Relaxed structures: P42/nmc ZrO2(101) on R-3m Sb2Te2Se(0001)

2 cells of ZrO2(101) on 3 of Sb2Te2Se(0001), with [1-1-1] along [10-10]; the film is strained by +1.1% and −0.4% in the plane and +0.0% along its normal. The learned potential PET-MAD placed the film on the substrate, for up to three pairs of terminations. DFT then relaxed up to 6 Å on each side of the interface, with the rest of the substrate held and the rest of the film rigid, and the same atoms of each slab alone.

The interface (56 O, 18 Sb, 9 Se, 18 Te and 28 Zr atoms), relaxed in r2SCAN+rVV10:
129
Lattice="0 7.273 0 -6.2986 -3.6365 0 0 0 64" pbc="T T F"
Te -4.194 -0.001 7.23
Te -6.294 3.635 7.23
Te -2.095 3.635 7.23
Sb -6.295 1.214 8.954
Sb -2.096 1.213 8.954
Sb -4.195 4.85 8.954
Se -6.293 -1.21 10.75
Se -4.193 2.427 10.75
Se -2.094 6.063 10.75
Sb -4.199 0 12.544
Sb 0 0 12.544
Sb -2.099 3.636 12.544
Te -4.199 -2.424 14.278
Te -2.099 1.212 14.278
Te 0 4.849 14.278
Te -2.099 -1.212 17.387
Te -4.199 2.424 17.387
Te 0 2.424 17.387
Sb -4.199 0 19.122
Sb 0 0 19.122
Sb -2.099 3.636 19.122
Se -4.199 -2.424 20.903
Se -2.099 1.212 20.903
Se 0 4.849 20.903
Sb -2.099 -1.212 22.684
Sb -4.199 2.424 22.684
Sb 0 2.424 22.684
Te -4.199 0 24.419
Te 0 0 24.419
Te -2.099 3.636 24.419
Te -4.199 -2.424 27.528
Te -2.099 1.212 27.528
Te 0 4.849 27.528
Sb -2.099 -1.212 29.262
Sb -4.199 2.424 29.262
Sb 0 2.424 29.262
Se -4.247 0.007 31.042
Se -2.072 3.668 31.039
Se -6.264 3.594 31.061
Sb -6.278 1.204 32.797
Sb -2.071 1.209 32.863
Sb -4.192 4.839 32.854
Te -4.142 2.418 34.544
Te -2.107 -1.162 34.578
Te -0.009 2.367 34.578
O -4.963 -0.096 37.191
O -1.997 1.431 37.384
O -1.893 4.701 37.533
O -5.079 3.007 37.607
Zr -2.99 3.068 38.142
Zr -3.16 -0.498 38.204
Zr -6.152 1.219 38.188
Zr -6.287 -2.525 38.281
O -4.261 -2.116 38.797
O -1.081 -0.477 38.831
O -0.652 2.935 39.04
O -3.946 1.146 39.13
O -3.002 3.3 40.177
O -6.225 1.395 40.275
O -6.091 -2.648 40.478
O -2.938 -0.768 40.523
Zr -0.905 3.028 41.1
Zr -4.075 4.833 41.079
Zr -0.953 6.616 41.099
Zr -4.068 1.179 41.162
O -5.204 -0.472 41.706
O -2.059 1.397 41.697
O -4.926 2.862 41.986
O -1.823 4.662 41.994
O -4.123 -2.283 43.163
O -0.973 -0.465 43.163
O -3.899 0.959 43.476
O -0.75 2.777 43.476
Zr -5.057 -0.67 44.057
Zr -1.908 1.148 44.057
Zr -5.05 2.958 44.057
Zr -1.901 4.776 44.057
O -6.212 1.334 44.646
O -3.063 3.152 44.646
O -5.985 -2.702 44.951
O -2.835 -0.883 44.951
O -5.141 -0.519 46.122
O -1.992 1.299 46.122
O -4.918 2.723 46.435
O -1.768 4.541 46.435
Zr -6.069 -2.551 47.017
Zr -2.919 -0.733 47.017
Zr -6.076 1.094 47.016
Zr -2.926 2.912 47.016
O -4.081 -2.357 47.605
O -0.932 -0.539 47.605
O -3.854 0.881 47.91
O -0.705 2.699 47.91
O -6.16 1.245 49.081
O -3.01 3.064 49.081
O -5.936 -2.786 49.394
O -2.787 -0.968 49.394
Zr -3.938 1.031 49.976
Zr -0.788 2.849 49.976
Zr -3.945 4.676 49.975
Zr -0.795 6.494 49.975
O -5.1 -0.593 50.564
O -1.951 1.225 50.564
O -4.872 2.645 50.869
O -1.723 4.463 50.869
O -4.06 4.781 52.036
O -0.911 6.6 52.036
O -3.78 0.801 52.336
O -0.631 2.619 52.336
Zr -4.924 -0.833 52.906
Zr -1.775 0.986 52.906
Zr -4.894 2.824 52.943
Zr -1.745 4.642 52.943
O -6.046 1.168 53.523
O -2.897 2.986 53.523
O -5.963 -2.916 53.824
O -2.814 -1.098 53.824
O -5.136 -0.776 54.949
O -1.986 1.042 54.949
O -4.725 2.549 55.198
O -1.576 4.367 55.198
Zr -5.819 0.986 55.78
Zr -2.67 2.804 55.78
Zr -6.013 -2.695 55.887
Zr -2.863 -0.876 55.887
O -3.92 4.664 56.479
O -0.771 6.482 56.479
O -3.951 0.611 56.762
O -0.802 2.429 56.762

The strained slab of P42/nmc ZrO2(101) alone (56 O and 28 Zr atoms), relaxed in r2SCAN+rVV10:
84
Lattice="0 7.273 0 -6.2986 -3.6365 0 0 0 33.6" pbc="T T F"
O -5.046 -0.282 7.075
O -1.902 1.529 7.08
O -5.052 2.963 7.345
O -1.903 4.779 7.343
Zr -6.107 1.221 7.937
Zr -2.957 3.04 7.936
Zr -6.281 -2.446 8.044
Zr -3.132 -0.621 8.042
O -4.232 -2.202 8.622
O -1.081 -0.39 8.622
O -3.875 1.125 8.863
O -0.722 2.942 8.86
O -6.179 1.424 10.005
O -3.028 3.245 10.002
O -6.075 -2.62 10.285
O -2.926 -0.8 10.286
Zr -4.045 1.192 10.911
Zr -0.895 3.011 10.909
Zr -4.07 4.806 10.872
Zr -0.922 6.623 10.873
O -5.191 -0.449 11.485
O -2.042 1.371 11.485
O -4.937 2.847 11.771
O -1.788 4.665 11.772
O -4.107 -2.289 12.946
O -0.958 -0.47 12.946
O -3.883 0.953 13.259
O -0.734 2.771 13.259
Zr -5.042 -0.676 13.84
Zr -1.892 1.142 13.84
Zr -5.034 2.952 13.841
Zr -1.885 4.77 13.841
O -6.197 1.328 14.429
O -3.047 3.146 14.429
O -5.969 -2.708 14.735
O -2.82 -0.889 14.735
O -5.125 -0.525 15.905
O -1.976 1.293 15.905
O -4.902 2.717 16.218
O -1.753 4.535 16.218
Zr -6.053 -2.557 16.8
Zr -2.904 -0.739 16.8
Zr -6.06 1.088 16.799
Zr -2.911 2.906 16.799
O -4.066 4.91 17.388
O -0.916 6.729 17.388
O -3.838 0.875 17.694
O -0.689 2.693 17.694
O -6.144 1.239 18.864
O -2.994 3.058 18.864
O -5.92 -2.792 19.177
O -2.771 -0.974 19.177
Zr -3.922 1.025 19.759
Zr -0.773 2.843 19.759
Zr -3.929 4.67 19.758
Zr -0.78 6.488 19.758
O -5.084 -0.599 20.347
O -1.935 1.22 20.347
O -4.857 2.639 20.653
O -1.707 4.457 20.653
O -4.044 4.775 21.82
O -0.895 6.594 21.82
O -3.764 0.795 22.119
O -0.615 2.613 22.119
Zr -4.908 -0.839 22.689
Zr -1.759 0.98 22.689
Zr -4.878 2.818 22.726
Zr -1.729 4.636 22.726
O -6.031 1.162 23.306
O -2.881 2.98 23.306
O -5.947 -2.922 23.608
O -2.798 -1.104 23.608
O -5.12 -0.782 24.732
O -1.971 1.036 24.732
O -4.71 2.543 24.982
O -1.56 4.362 24.982
Zr -5.804 0.98 25.563
Zr -2.654 2.798 25.563
Zr -5.997 -2.7 25.67
Zr -2.848 -0.882 25.67
O -3.904 4.658 26.262
O -0.755 6.476 26.262
O -3.936 0.605 26.546
O -0.787 2.423 26.546
